Relaxed point defects in CaBi2Ta2O9 (Cmc21)

Each is one defect in a periodic cell, named by the atoms that it adds and removes. Nearby atoms may have rearranged, and its site needn't be the most stable one. Unless it was free, the lattice is the bulk crystal's, which may come from another functional.

One interstitial Bi atom (Bi17Ca8O72Ta16, charge +4, atomic moments summing to 0.9 μB), relaxed in r2SCAN:
113
Lattice="0 0 -10.9812 0 -10.8693 -5.4906 -12.5506 2.7173 -5.4906" pbc="T T T"
O -10.921 -8.38 -20.62
Ta -10.495 -6.756 -19.513
O -12.535 -6.43 -19.536
O -8.65 -7.154 -19.267
O -10.38 -5.168 -18.347
O -5.851 -8.222 -18.039
O -11.057 -2.505 -17.905
O -10.869 -7.829 -17.777
O -12.501 0.976 -16.816
Bi -9.039 -6.92 -16.693
Ta -10.559 -3.975 -16.69
O -8.704 -3.705 -16.666
Bi -6.086 -6.863 -16.423
O -10.595 -5.712 -15.672
O -2.126 -8.478 -15.593
O -10.366 -0.311 -15.622
O -11.005 -8.392 -15.176
O -11.048 -2.912 -15.155
O -6.076 -5.289 -15.002
O -6.265 -2.674 -15.001
O -5.83 -8.305 -14.885
O -8.758 -7.119 -14.349
O -8.674 -1.81 -13.96
Ta -2.047 -9.531 -13.88
O -3.894 -4.276 -13.93
Ta -2.018 -4.045 -13.889
Ta -10.499 -1.351 -13.902
Ta -10.58 -6.793 -13.843
Ca -0.045 -6.783 -13.754
Bi -7.422 1.499 -13.566
Bi -7.583 -3.927 -13.527
Bi -5.011 -1.242 -13.541
Bi -4.803 -6.552 -13.311
O -2.244 -7.902 -12.861
O -10.4 -5.148 -12.887
O -2.063 -2.399 -12.892
O -10.391 0.303 -12.904
O -10.938 -7.949 -12.379
O -1.604 -5.232 -12.417
O -11.025 -2.523 -12.413
O -6.222 -8.023 -12.301
O -6.283 -5.341 -12.268
O -6.316 -2.644 -12.279
O -6.269 0.01 -12.253
O -0.057 -7.192 -11.395
O -12.528 0.916 -11.365
O -8.665 -3.66 -11.276
Ta -10.489 -4.042 -11.179
Ta -1.992 -1.407 -11.152
O -8.699 1.793 -11.212
Ta -2.02 -6.812 -11.133
O -3.909 -6.369 -11.147
O -3.893 -1.12 -11.15
Ta -10.581 1.216 -11.144
Ca -0.072 -9.537 -10.957
Ca -0.024 -4.077 -10.955
Bi -7.507 -6.884 -10.877
Bi -4.985 -9.674 -10.801
Bi -4.996 -4.05 -10.833
Bi -7.556 -1.475 -10.796
Bi -4.754 0.937 -10.753
O -10.389 -5.721 -10.168
O -2.06 -3.03 -10.151
O -10.329 -0.37 -10.154
O -2.155 -8.428 -10.1
O -10.997 -2.948 -9.663
O -1.527 -0.213 -9.682
O -6.242 -8.158 -9.628
O -1.556 -5.66 -9.648
O -6.261 -5.454 -9.63
O -6.297 -2.775 -9.521
O -6.247 -0.097 -9.527
O -3.888 -4.41 -8.657
O -0.008 -9.133 -8.552
O -0.008 -3.68 -8.555
O -12.53 -0.95 -8.628
O -3.915 -9.962 -8.528
Bi -4.79 -6.582 -8.501
O -3.842 0.78 -8.506
Ta -2.105 -9.529 -8.4
Ta -2.048 -4.055 -8.409
O -8.667 -1.863 -8.409
Ta -10.476 -1.363 -8.415
Ca -0.009 -1.352 -8.261
Ca -0.037 -6.78 -8.204
Bi -7.413 1.536 -8.109
Bi -7.508 -3.943 -8.017
Bi -4.998 -1.264 -8.019
O -2.211 -7.891 -7.365
O -2.184 -2.427 -7.393
O -10.372 0.267 -7.399
O -5.911 -5.31 -6.944
O -1.691 -5.257 -6.908
O -1.546 0.169 -6.908
O -6.281 0.076 -6.809
O -6.293 -2.658 -6.716
O -0.052 -7.201 -5.826
O -8.608 1.752 -5.792
Ta -2.084 -1.369 -5.664
O -3.94 -1.043 -5.671
Ta -10.422 1.312 -5.673
Ta -2.066 -6.855 -5.645
Ca -0.034 -9.563 -5.487
O -3.975 -6.54 -5.504
Ca -0.068 -4.171 -5.483
Bi -7.597 -1.459 -5.292
Bi -4.836 -3.861 -5.19
O -2.135 -3.015 -4.672
O -1.611 -5.643 -4.174
O -1.562 -0.212 -4.185
O -6.304 -0.015 -4.037
Ca 0 -1.341 -2.718
O -1.605 0.207 -1.411

O in place of one Ca atom (Bi16Ca7O73Ta16, charge -2), loosely relaxed in r2SCAN:
112
Lattice="0 0 -10.9812 0 -10.8693 -5.4906 -12.5506 2.7173 -5.4906" pbc="T T T"
O -10.775 -8.401 -20.587
Ta -10.302 -6.814 -19.43
O -12.461 -6.639 -19.231
Ca -12.547 -4.028 -19.215
O -10.336 -5.16 -18.388
O -10.899 -7.934 -17.906
O -11.002 -2.532 -17.949
O -6.214 -8.087 -17.763
O -12.538 -4.518 -16.87
O -12.52 0.949 -16.814
Ta -10.497 -4.12 -16.676
O -8.662 -3.641 -16.741
Ca -12.545 -1.383 -16.507
Bi -7.536 -6.965 -16.257
Bi -4.965 -9.669 -16.208
O -2.731 -8.338 -15.662
O -10.357 -0.299 -15.684
O -10.37 -5.726 -15.649
O -11 -8.377 -15.203
O -11.012 -2.922 -15.206
O -6.24 -5.521 -15.061
O -6.253 -8.222 -15.014
O -6.306 -2.787 -15.015
O -0.481 -8.664 -14.947
O -12.54 -0.89 -14.152
O -3.948 -9.947 -14.004
Ta -2.094 -9.487 -14.025
O -8.664 -7.201 -14.026
O -3.897 -4.472 -13.993
O -8.664 -1.798 -14.013
Ta -10.526 -6.817 -13.908
Ta -2.051 -4.067 -13.949
Ta -10.509 -1.344 -13.948
Ca -12.521 1.46 -13.764
Bi -4.977 -6.639 -13.549
Bi -7.603 -3.917 -13.492
Bi -4.988 -1.234 -13.506
Bi -7.476 1.484 -13.512
O -2.156 -7.901 -12.901
O -10.423 -5.169 -12.911
O -2.119 -2.464 -12.907
O -10.356 0.291 -12.926
O -10.937 -8.024 -12.493
O -1.533 -5.256 -12.474
O -10.991 -2.493 -12.473
O -6.246 -8.077 -12.306
O -6.275 -5.388 -12.29
O -6.297 -2.667 -12.279
O -6.276 0.032 -12.294
O -12.54 0.951 -11.428
O -3.876 -6.364 -11.262
O -8.731 -3.646 -11.328
O -3.88 -0.981 -11.269
Ta -2.048 -6.829 -11.196
Ta -10.58 -4.152 -11.186
Ta -2.018 -1.338 -11.176
Ta -10.477 1.331 -11.195
O -8.63 1.741 -11.223
Ca -0.02 -9.574 -11.04
Bi -7.462 -6.937 -10.824
Bi -4.971 -4.216 -10.775
Bi -7.58 -1.527 -10.771
Bi -4.942 -9.699 -10.746
O -2.17 -8.44 -10.163
O -2.144 -3.024 -10.218
O -10.385 -0.305 -10.177
O -10.303 -5.678 -10.059
O -1.526 -5.641 -9.73
O -11.011 -2.933 -9.711
O -6.235 -8.245 -9.565
O -6.25 -5.509 -9.564
O -1.656 -0.263 -9.623
O -6.288 -2.809 -9.546
O -6.297 -0.105 -9.522
O -0.002 -9.117 -8.701
O -3.866 -9.957 -8.551
O -3.888 -4.477 -8.579
O -12.541 -0.954 -8.645
Ta -2.036 -4.054 -8.468
O -8.663 -1.803 -8.528
Ta -2.011 -9.531 -8.414
O -8.491 -7.156 -8.373
Ta -10.503 -1.361 -8.445
Ca -0.017 -6.785 -8.263
Ca -12.542 1.383 -8.224
Bi -4.939 -6.606 -8.007
Bi -7.569 -3.934 -8.025
Bi -5.014 -1.212 -8.029
Bi -7.562 1.496 -8.003
O -2.167 -7.88 -7.432
O -2.185 -2.431 -7.441
O -10.386 0.245 -7.414
O -1.558 -5.202 -7.011
O -1.697 0.198 -6.94
O -6.263 -5.343 -6.811
O -6.309 -2.64 -6.796
O -6.267 0.071 -6.783
O -0.04 -7.056 -5.937
O -3.837 -6.196 -5.934
O -8.63 1.745 -5.83
Ta -2.06 -6.863 -5.692
Ta -2.064 -1.366 -5.724
O -3.923 -1.017 -5.695
Ta -10.492 1.382 -5.685
Ca -0.014 -4.145 -5.528
Bi -4.993 -4.19 -5.299
Bi -7.58 -1.51 -5.261
O -2.132 -3.031 -4.694
O -1.579 -5.674 -4.211
O -1.536 -0.225 -4.229
O -6.261 -0.076 -4.036
O -1.591 0.134 -1.511

O in place of one Ta atom (Bi16Ca8O73Ta15, charge +1), loosely relaxed in r2SCAN:
112
Lattice="0 0 -10.9812 0 -10.8693 -5.4906 -12.5506 2.7173 -5.4906" pbc="T T T"
O -9.78 -6.438 -19.238
O -9.539 -5.184 -18.676
O -11.032 -2.652 -18.009
O -11.047 -8.076 -17.797
O -6.305 -8.033 -17.721
O -12.419 -4.6 -17.013
O -8.655 -3.646 -16.986
O -12.547 0.893 -16.952
Ta -10.562 -4.074 -16.646
Ca -12.516 -6.858 -16.54
Bi -4.925 -9.638 -16.103
Bi -7.623 -6.961 -16.129
O -10.304 -5.773 -15.763
O -2.369 -8.407 -15.651
O -10.346 -0.377 -15.708
O -10.971 -2.985 -15.214
O -11.016 2.354 -15.241
O -10.97 -8.398 -15.114
O -6.288 -5.495 -14.963
O -6.288 -2.745 -14.959
O -6.257 -8.189 -14.918
O -12.532 -6.367 -14.173
O -12.523 -0.877 -14.171
O -0.215 -8.973 -14.111
O -3.955 -9.953 -14.042
O -8.656 -7.195 -13.979
O -3.947 -4.462 -13.955
O -8.671 -1.8 -14.004
Ta -2.018 -9.449 -13.899
Ta -10.521 -6.785 -13.93
Ta -2.104 -4.065 -13.924
Ta -10.53 -1.289 -13.911
Ca -0.08 -6.738 -13.813
Ca -12.466 1.526 -13.685
Bi -5.104 -6.662 -13.467
Bi -7.63 -3.858 -13.417
Bi -4.94 -1.205 -13.412
Bi -7.504 1.426 -13.392
O -10.419 -5.068 -13.053
O -2.332 -7.842 -12.859
O -2.173 -2.427 -12.93
O -10.308 0.254 -12.872
O -10.974 -7.956 -12.464
O -1.59 -5.264 -12.457
O -11.092 -2.506 -12.524
O -6.352 -8.066 -12.228
O -6.269 -2.645 -12.189
O -6.288 0.049 -12.232
O -6.403 -5.437 -12.129
O -8.697 -3.533 -11.352
O -3.858 -0.9 -11.292
Ta -2.153 -6.792 -11.174
Ta -10.514 -4.113 -11.235
Ta -2.004 -1.346 -11.177
Ta -10.484 1.416 -11.181
O -8.61 1.757 -11.161
O -3.947 -6.368 -11.067
Ca -0.003 -4.114 -11.045
Bi -7.662 -6.993 -10.789
Ca -12.342 -6.86 -10.805
Bi -5.001 -9.618 -10.669
Bi -5.095 -4.208 -10.658
Bi -7.584 -1.467 -10.742
O -10.26 -5.753 -10.467
O -2.111 -8.417 -10.165
O -2.167 -2.994 -10.193
O -10.359 -0.384 -10.162
O -1.474 -5.622 -9.754
O -11.075 -2.981 -9.751
O -1.549 -0.204 -9.695
O -6.365 -8.147 -9.475
O -6.284 -0.068 -9.479
O -6.584 -5.313 -9.362
O -6.311 -2.746 -9.432
O -3.887 -4.481 -8.554
O -12.547 -1.006 -8.606
O -3.868 -9.937 -8.516
O -8.665 -7.056 -8.493
Ta -2.049 -4.046 -8.465
O -8.695 -2.125 -8.51
Ta -10.556 -1.392 -8.504
Ta -2.015 -9.511 -8.432
Ca -12.541 1.363 -8.28
Ca -0.038 -6.769 -8.236
Bi -7.593 1.477 -7.978
Bi -5.05 -6.619 -7.907
Bi -7.452 -3.801 -7.882
Bi -4.908 -1.091 -7.946
O -2.201 -7.849 -7.461
O -2.173 -2.438 -7.411
O -10.323 0.162 -7.446
O -1.554 -5.227 -7.006
O -1.594 0.198 -6.942
O -6.371 -5.265 -6.73
O -6.23 -2.575 -6.692
O -6.269 0.115 -6.721
O -0.065 -7.256 -5.874
O -3.939 -6.333 -5.876
O -0.021 -1.831 -5.812
O -8.649 1.818 -5.796
Ta -2.09 -6.844 -5.721
Ta -2.048 -1.378 -5.689
O -3.889 -0.884 -5.734
Ta -10.518 1.321 -5.666
Ca -0.03 -4.144 -5.527
Bi -7.554 -1.43 -5.168
Bi -4.99 -4.17 -5.131
O -2.211 -3.008 -4.65
O -1.641 -5.625 -4.248
O -1.551 -0.208 -4.205
O -6.297 -0.006 -3.953
O -1.491 0.233 -1.458

O in place of one Ta atom (Bi16Ca8O73Ta15, charge +3), loosely relaxed in r2SCAN:
112
Lattice="0 0 -10.9812 0 -10.8693 -5.4906 -12.5506 2.7173 -5.4906" pbc="T T T"
O -8.624 -7.888 -19.599
O -10.445 -6.907 -18.9
Bi -7.265 -9.227 -18.829
O -10.187 -5.699 -18.517
O -11.016 -2.669 -18.004
O -11.014 -7.693 -17.948
O -6.134 -7.955 -17.62
O -8.728 -3.972 -17.236
O -12.431 -4.608 -16.989
Ta -10.582 -4.153 -16.638
Bi -7.536 -6.833 -16.117
Bi -4.889 -9.57 -16.005
O -10.31 -5.777 -15.684
O -10.368 -0.419 -15.748
O -2.405 -8.395 -15.637
O -10.838 -8.388 -15.255
O -11.114 2.311 -15.294
O -10.9 -3.003 -15.223
O -6.283 -5.425 -14.985
O -6.288 -2.65 -14.971
O -6.246 -8.136 -14.901
O -0.212 -8.977 -14.184
O -12.538 -0.918 -14.199
O -12.513 -6.401 -14.14
O -3.963 -9.914 -13.964
O -8.618 -7.167 -13.956
O -3.921 -4.394 -13.997
O -8.659 -1.706 -13.955
Ta -2.013 -9.455 -13.911
Ta -10.486 -6.782 -13.919
Ta -2.085 -4.053 -13.94
Ta -10.518 -1.296 -13.925
Ca -0.084 -6.753 -13.833
Ca -12.54 1.431 -13.753
Bi -5.107 -6.631 -13.408
Bi -7.606 -3.83 -13.402
Bi -4.894 -1.162 -13.381
O -10.405 -5.096 -13.005
O -2.18 -2.405 -12.968
O -10.408 0.351 -12.979
O -2.276 -7.849 -12.859
O -10.964 -8.018 -12.514
O -1.574 -5.252 -12.471
O -11.064 -2.488 -12.526
O -6.316 -8.075 -12.165
O -6.373 -5.334 -12.189
O -6.23 -2.6 -12.169
O -6.306 0.122 -12.246
O -0.022 -1.863 -11.501
O -8.6 1.721 -11.546
O -8.677 -3.499 -11.355
O -12.399 1.006 -11.376
O -3.878 -0.925 -11.349
Ta -2.156 -6.788 -11.18
Ta -10.474 -4.129 -11.214
Ta -2.013 -1.363 -11.199
Ta -10.441 1.21 -11.156
O -3.951 -6.382 -11.102
Ca -0.014 -4.137 -11.035
Ca -0.065 -9.568 -10.933
Ca -12.328 -6.866 -10.862
Bi -5.061 -9.477 -10.72
Bi -5.146 -4.173 -10.726
Bi -7.582 -1.448 -10.71
Bi -7.901 -7.026 -10.57
O -10.154 -5.73 -10.378
O -2.184 -2.991 -10.189
O -10.196 -0.365 -10.191
O -2.11 -8.409 -10.149
O -11.066 -2.94 -9.774
O -1.495 -5.628 -9.75
O -1.605 -0.208 -9.71
O -6.286 -0.033 -9.45
O -6.206 -8.076 -9.414
O -6.716 -5.256 -9.368
O -6.248 -2.688 -9.433
O -12.487 -0.981 -8.643
O -3.876 -9.936 -8.486
O -3.888 -4.446 -8.487
Ta -2.032 -4.05 -8.463
O -8.687 -2.144 -8.546
Ta -2.04 -9.51 -8.406
Ta -10.554 -1.458 -8.442
Ca -12.524 1.383 -8.305
Ca -0.014 -6.77 -8.228
Bi -4.866 -6.504 -7.857
Bi -7.379 -3.788 -7.922
Bi -4.96 -1.094 -7.946
Bi -7.608 1.553 -7.908
O -10.296 0.15 -7.488
O -2.193 -7.844 -7.447
O -2.088 -2.433 -7.396
O -1.533 -5.239 -7.01
O -1.563 0.198 -6.946
O -6.286 -5.245 -6.731
O -6.275 -2.554 -6.687
O -6.298 0.094 -6.646
O -0.038 -7.258 -5.852
O -3.881 -6.271 -5.862
O -8.676 1.774 -5.808
Ta -2.049 -6.837 -5.703
Ta -2.092 -1.345 -5.699
O -3.896 -0.951 -5.69
Ta -10.544 1.274 -5.693
Ca -0.039 -4.142 -5.552
Bi -4.989 -4.071 -5.143
Bi -7.577 -1.322 -5.137
O -2.071 -2.986 -4.678
O -1.604 -5.614 -4.245
O -1.535 -0.199 -4.217
O -6.492 0.188 -3.929
O -1.492 0.233 -1.453

O in place of one Ta atom (Bi16Ca8O73Ta15, charge -1), loosely relaxed in r2SCAN:
112
Lattice="0 0 -10.9812 0 -10.8693 -5.4906 -12.5506 2.7173 -5.4906" pbc="T T T"
O -9.967 -6.359 -18.952
O -8.707 -6.561 -18.693
O -10.337 -5.09 -18.62
O -10.989 -2.62 -17.98
O -11.116 -8.071 -17.793
O -6.313 -8.044 -17.781
O -12.521 -4.547 -16.942
O -8.697 -3.673 -16.758
Ta -10.55 -4.058 -16.595
Ca -12.548 -6.844 -16.523
Ca -12.546 -1.389 -16.527
Bi -7.539 -6.957 -16.212
Bi -4.913 -9.683 -16.139
O -10.377 -5.788 -15.764
O -10.356 -0.397 -15.719
O -2.377 -8.424 -15.649
O -11.042 -2.964 -15.17
O -10.965 2.339 -15.232
O -10.976 -8.408 -15.11
O -6.224 -8.204 -14.979
O -6.244 -5.496 -15.013
O -6.282 -2.764 -15.016
O -12.539 -6.381 -14.161
O -12.535 -0.861 -14.157
O -3.963 -10.005 -14.081
O -0.237 -9.014 -14.111
O -8.649 -7.184 -13.984
O -3.91 -4.504 -13.973
O -8.684 -1.822 -14.015
Ta -2.049 -9.468 -13.895
Ta -10.508 -6.798 -13.933
Ta -2.068 -4.074 -13.926
Ta -10.521 -1.308 -13.904
Ca -0.007 -6.78 -13.791
Ca -12.469 1.526 -13.705
Bi -5.013 -6.643 -13.533
Bi -7.594 -3.891 -13.484
Bi -4.976 -1.23 -13.471
Bi -7.492 1.417 -13.474
O -10.418 -5.087 -13.033
O -2.344 -7.862 -12.862
O -2.179 -2.434 -12.931
O -10.313 0.264 -12.884
O -10.961 -7.948 -12.45
O -11.075 -2.496 -12.498
O -1.573 -5.259 -12.447
O -6.281 -8.08 -12.268
O -6.268 -2.65 -12.269
O -6.293 0.058 -12.292
O -6.308 -5.413 -12.229
O -8.652 -3.602 -11.352
O -0.011 -1.816 -11.431
O -3.867 -0.929 -11.304
Ta -2.085 -6.809 -11.172
Ta -10.484 -4.151 -11.209
Ta -2.006 -1.363 -11.177
Ta -10.489 1.403 -11.182
O -8.643 1.805 -11.191
O -3.899 -6.357 -11.13
Bi -7.515 -6.909 -10.867
Ca -12.308 -6.882 -10.78
Bi -7.573 -1.524 -10.753
Bi -5.008 -9.671 -10.716
Bi -4.985 -4.234 -10.711
O -10.242 -5.744 -10.378
O -2.136 -8.434 -10.152
O -2.17 -3.011 -10.189
O -10.424 -0.353 -10.183
O -1.488 -5.63 -9.72
O -11 -2.969 -9.726
O -1.562 -0.222 -9.69
O -6.337 -8.193 -9.505
O -6.301 -5.503 -9.513
O -6.295 -2.808 -9.518
O -6.276 -0.107 -9.528
O -3.863 -4.5 -8.55
O -3.865 -9.94 -8.521
O -8.653 -1.816 -8.516
Ta -10.496 -1.369 -8.496
Ta -2.019 -9.521 -8.422
Ta -2.023 -4.053 -8.448
Ca -12.538 1.349 -8.254
Ca -0.03 -6.785 -8.203
Bi -4.991 -6.648 -7.999
Bi -7.555 -3.925 -7.99
Bi -4.991 -1.193 -8.01
Bi -7.572 1.482 -7.983
O -10.412 0.225 -7.466
O -2.17 -7.858 -7.441
O -2.196 -2.438 -7.413
O -1.528 -5.227 -6.983
O -1.633 0.198 -6.924
O -6.268 -5.34 -6.776
O -6.302 -2.648 -6.764
O -6.271 0.071 -6.768
O -8.617 1.723 -5.857
O -0.03 -7.271 -5.848
O -3.886 -6.32 -5.832
O -0.037 -1.821 -5.847
Ta -2.068 -6.853 -5.695
Ta -2.067 -1.392 -5.686
O -3.913 -0.937 -5.706
Ta -10.467 1.308 -5.673
Ca -0.005 -4.136 -5.498
Bi -4.998 -4.198 -5.272
Bi -7.584 -1.515 -5.25
O -2.194 -3.031 -4.669
O -1.584 -5.66 -4.223
O -1.555 -0.225 -4.197
O -6.316 -0.034 -3.994
O -0.023 -3.719 -3.121
O -1.499 0.224 -1.445

O in place of one Ta atom (Bi16Ca8O73Ta15, charge -3), loosely relaxed in r2SCAN:
112
Lattice="0 0 -10.9812 0 -10.8693 -5.4906 -12.5506 2.7173 -5.4906" pbc="T T T"
Ca -12.454 -4.084 -19.275
O -9.771 -6.335 -18.691
O -10.143 -4.87 -18.597
O -10.97 -2.566 -17.969
O -11.197 -8.151 -17.797
O -6.255 -8.056 -17.738
O -12.544 -4.538 -16.942
Ta -10.477 -4.094 -16.669
Ca -12.527 -6.839 -16.553
O -8.638 -3.662 -16.581
Ca -12.534 -1.423 -16.527
Bi -7.554 -6.926 -16.276
Bi -4.951 -9.66 -16.129
O -10.397 -5.783 -15.757
O -2.39 -8.437 -15.659
O -10.356 -0.391 -15.73
O -11.049 -2.95 -15.223
O -11.059 2.309 -15.24
O -10.992 -8.402 -15.122
O -6.276 -8.195 -14.983
O -6.26 -5.487 -15.009
O -6.26 -2.749 -14.987
O -0.252 -8.988 -14.11
O -3.969 -9.976 -14.047
O -8.67 -7.175 -13.987
O -8.679 -1.805 -14.012
Ta -2.062 -9.478 -13.894
Ta -10.524 -6.798 -13.942
O -3.907 -4.534 -13.938
Ta -2.067 -4.084 -13.922
Ta -10.519 -1.345 -13.942
Ca -12.501 1.491 -13.693
Bi -5.041 -6.641 -13.464
Bi -7.563 -3.902 -13.494
Bi -4.991 -1.189 -13.483
Bi -7.526 1.483 -13.429
O -10.421 -5.086 -13.048
O -2.369 -7.878 -12.859
O -2.208 -2.439 -12.936
O -10.354 0.23 -12.892
O -10.986 -7.946 -12.453
O -11.072 -2.523 -12.52
O -1.565 -5.258 -12.442
O -6.264 -2.624 -12.272
O -6.297 0.09 -12.277
O -6.332 -8.046 -12.223
O -6.312 -5.355 -12.225
O -0.033 -1.849 -11.462
O -8.643 -3.618 -11.32
O -3.872 -0.918 -11.302
Ta -2.063 -6.821 -11.187
O -3.893 -6.349 -11.168
Ta -10.474 -4.149 -11.218
Ta -2.016 -1.366 -11.187
Ta -10.516 1.411 -11.216
O -8.649 1.798 -11.207
Ca -12.54 -1.45 -10.986
Bi -5.064 -9.627 -10.731
Ca -12.288 -6.864 -10.741
Bi -7.667 -6.861 -10.672
Bi -4.986 -4.205 -10.748
Bi -7.574 -1.511 -10.728
O -10.249 -5.763 -10.427
O -2.153 -8.439 -10.154
O -2.189 -3.007 -10.185
O -10.448 -0.35 -10.19
O -11.002 -2.945 -9.75
O -1.512 -5.638 -9.717
O -1.575 -0.226 -9.693
O -6.368 -8.174 -9.47
O -6.271 -5.467 -9.502
O -6.263 -2.782 -9.535
O -6.3 -0.082 -9.509
O -0.002 -9.094 -8.684
O -0.007 -3.596 -8.676
O -3.878 -9.909 -8.497
O -3.863 -4.516 -8.542
O -8.647 -1.771 -8.544
Ta -10.482 -1.352 -8.509
Ta -2.024 -9.519 -8.426
Ta -2.023 -4.059 -8.447
Ca -12.54 1.344 -8.272
Ca -0.011 -6.781 -8.236
O -8.405 -6.472 -8.164
Bi -4.954 -6.63 -7.988
Bi -7.539 -4.011 -8.019
Bi -5.004 -1.188 -7.972
Bi -7.596 1.557 -7.975
O -10.408 0.256 -7.478
O -2.163 -7.856 -7.444
O -2.226 -2.442 -7.413
O -1.527 -5.229 -6.981
O -1.631 0.184 -6.932
O -6.21 -5.334 -6.759
O -6.294 0.1 -6.761
O -6.266 -2.643 -6.727
O -0.028 -7.263 -5.855
O -3.865 -6.318 -5.846
O -0.097 -1.891 -5.794
O -8.657 1.794 -5.777
Ta -2.05 -6.863 -5.686
Ta -2.069 -1.409 -5.675
O -3.918 -0.91 -5.722
Ta -10.496 1.309 -5.68
Bi -7.577 -1.536 -5.256
Bi -4.978 -4.192 -5.244
O -2.279 -3.048 -4.66
O -1.572 -5.675 -4.213
O -1.574 -0.229 -4.193
O -6.333 -0.014 -3.988
O -0.041 -3.709 -3.126
O -1.509 0.215 -1.455

O in place of one Ta atom (Bi16Ca8O73Ta15, charge -5), loosely relaxed in r2SCAN:
112
Lattice="0 0 -10.9812 0 -10.8693 -5.4906 -12.5506 2.7173 -5.4906" pbc="T T T"
Ca -12.416 -4.112 -19.25
O -8.665 -7.354 -18.585
O -10.278 -4.817 -18.441
O -11.033 -2.402 -17.898
O -11.167 -8.118 -17.777
O -6.231 -8.132 -17.709
Ta -10.48 -4.129 -16.766
O -8.621 -3.638 -16.653
Ca -12.514 -6.822 -16.554
Bi -7.635 -7.002 -16.358
Bi -4.976 -9.671 -16.167
O -10.386 -5.77 -15.705
O -10.365 -0.34 -15.708
O -2.387 -8.429 -15.65
O -11.073 -2.891 -15.194
O -11.074 2.345 -15.248
O -10.985 -8.392 -15.119
O -6.272 -8.222 -14.987
O -6.271 -5.488 -15.026
O -6.287 -2.778 -14.997
O -3.969 -10.008 -14.052
O -0.269 -9.001 -14.102
O -3.901 -4.527 -13.973
O -8.681 -1.797 -14
Ta -10.529 -1.385 -13.962
Ta -2.087 -9.481 -13.887
O -8.681 -7.189 -13.904
Ta -10.518 -6.784 -13.937
Ta -2.062 -4.082 -13.925
Ca -12.548 -4.049 -13.732
Ca -12.482 1.509 -13.687
Bi -5.046 -6.645 -13.537
Bi -7.574 -3.94 -13.533
Bi -5.005 -1.19 -13.496
Bi -7.636 1.494 -13.413
O -10.444 -5.087 -13.013
O -2.213 -2.438 -12.933
O -10.374 0.244 -12.898
O -2.378 -7.886 -12.842
O -11.072 -2.508 -12.487
O -11.029 -7.925 -12.441
O -1.573 -5.246 -12.434
O -6.291 -8.064 -12.255
O -6.275 -5.333 -12.308
O -6.303 -2.642 -12.294
O -6.286 0.045 -12.245
O -0.037 -1.852 -11.465
O -0.027 -7.226 -11.405
O -8.652 -3.636 -11.308
O -3.872 -0.953 -11.275
Ta -2.082 -6.807 -11.178
O -3.894 -6.309 -11.181
Ta -10.486 -4.145 -11.187
Ta -2.018 -1.369 -11.182
Ta -10.534 1.388 -11.221
O -8.636 1.704 -11.151
Ca -0.009 -4.136 -10.974
Ca -12.537 -1.443 -10.98
Bi -5.047 -9.659 -10.764
Bi -4.98 -4.152 -10.808
Bi -7.59 -1.52 -10.758
Bi -7.649 -6.866 -10.734
Ca -12.323 -6.849 -10.749
O -10.282 -5.749 -10.375
O -2.18 -3.009 -10.18
O -10.483 -0.351 -10.182
O -2.189 -8.427 -10.141
O -1.542 -5.632 -9.69
O -6.231 -5.424 -9.657
O -10.998 -2.94 -9.71
O -1.571 -0.229 -9.689
O -6.361 -8.247 -9.524
O -6.293 -2.769 -9.546
O -6.325 -0.086 -9.51
O -0.021 -9.084 -8.683
O -0.031 -3.572 -8.637
O -3.877 -9.935 -8.483
O -7.91 -6.459 -8.469
O -3.889 -4.473 -8.538
O -8.678 -1.764 -8.501
Ta -10.509 -1.322 -8.463
Ta -2.035 -9.508 -8.424
Ta -2.054 -4.054 -8.433
Ca -12.542 1.371 -8.268
Bi -5.165 -6.632 -8.087
Bi -7.718 -4.014 -7.96
Bi -5.061 -1.244 -8.021
Bi -7.586 1.553 -7.998
O -10.401 0.332 -7.502
O -2.169 -7.856 -7.428
O -2.237 -2.425 -7.41
O -1.548 -5.22 -6.963
O -1.624 0.192 -6.92
O -6.301 0.087 -6.781
O -6.311 -5.333 -6.738
O -6.31 -2.64 -6.749
O -0.036 -7.249 -5.846
O -3.886 -6.302 -5.796
O -0.092 -1.876 -5.803
O -8.661 1.801 -5.773
Ta -2.085 -6.845 -5.684
Ta -2.081 -1.405 -5.678
O -3.919 -0.933 -5.716
Ta -10.504 1.336 -5.681
Bi -5.008 -4.211 -5.271
Bi -7.579 -1.524 -5.266
O -2.267 -3.043 -4.666
O -1.558 -5.672 -4.203
O -1.573 -0.22 -4.193
O -6.268 -0.091 -4.044
O -0.057 -3.669 -3.144
O -1.517 0.221 -1.446
